Crystal record: Zn4SnPbTe8 (Amm2)

Zn4SnPbTe8 was modelled from Zn2GeTe4 (I-42m; itself a constructed crystal) by replacing Ge by Pb, then replacing 50% of the Pb by Sn in an ordered pattern.

The geometry is from r2SCAN (VASP, 450 eV cutoff) under symmetry constraints. Single-point runs followed with BEEF-vdW (VASP). Values from PBEsol (VASP) and the machine-learned potential PET-OMAD-S follow a separate relaxation.

Computing times, on virtual CPUs of a shared Intel Xeon server
Method | k-points | One run
r2SCAN (VASP) | 5×5×4 | not given
r2SCAN (GPAW) | 5×5×4 | 41 min on 8 CPUs
PBEsol (VASP) | 5×5×4 | not given
BEEF-vdW (VASP) | 5×5×4 | not given
PET-OMAD-S | n/a | under 1 s on 1 CPU
One run is the wall time to compute the 14-atom cell from scratch, at fixed geometry with those k-points, plus any analysis of its bands, orbitals and charges, which differs between methods.

BEEF-vdW is a GGA with nonlocal correlation for dispersion forces, fitted with surface chemistry in mind. The density of states is a broadened average over interpolated bands, and can be 20% or more from the value at the Fermi level itself.

Method | Formation energy (eV/atom) | Volume per atom (Å³) | Bulk modulus (GPa) | Density of states within 0.4 eV of E_F (states/eV per atom)
r2SCAN | −0.359 | 32.60 | n/a | 0.18
PBEsol | −0.223 | 30.85 | n/a | 0.26
PET-OMAD-S | −0.230 | 30.82 | 34 | n/a
BEEF-vdW | n/a | n/a | n/a | 0.22

It has no band gap in r2SCAN, and the states at the Fermi level are mainly Te p.

At 0 K, PET-OMAD-S finds no imaginary vibration at the zone centre.

The crystal is orthorhombic (Amm2). Its primitive cell in extended XYZ format, in Å:
14
Lattice="3.0408 3.0408 -6.1618 3.0408 3.0408 6.1618 6.0896 -6.0896 0" pbc="T T T"
Zn 6.045 3.036 -3.083
Zn 6.126 -3.044 -3.083
Zn 9.125 -0.044 -3.083
Zn 3.046 0.036 -3.083
Sn 3.041 3.041 6.137
Pb 6.086 -0.004 0.022
Te 4.347 1.735 -1.528
Te 7.481 -1.4 4.606
Te 1.656 1.656 1.496
Te 7.814 1.724 1.592
Te 7.824 -1.743 -1.528
Te 4.69 1.392 4.606
Te 4.426 4.426 1.496
Te 4.358 -1.732 1.592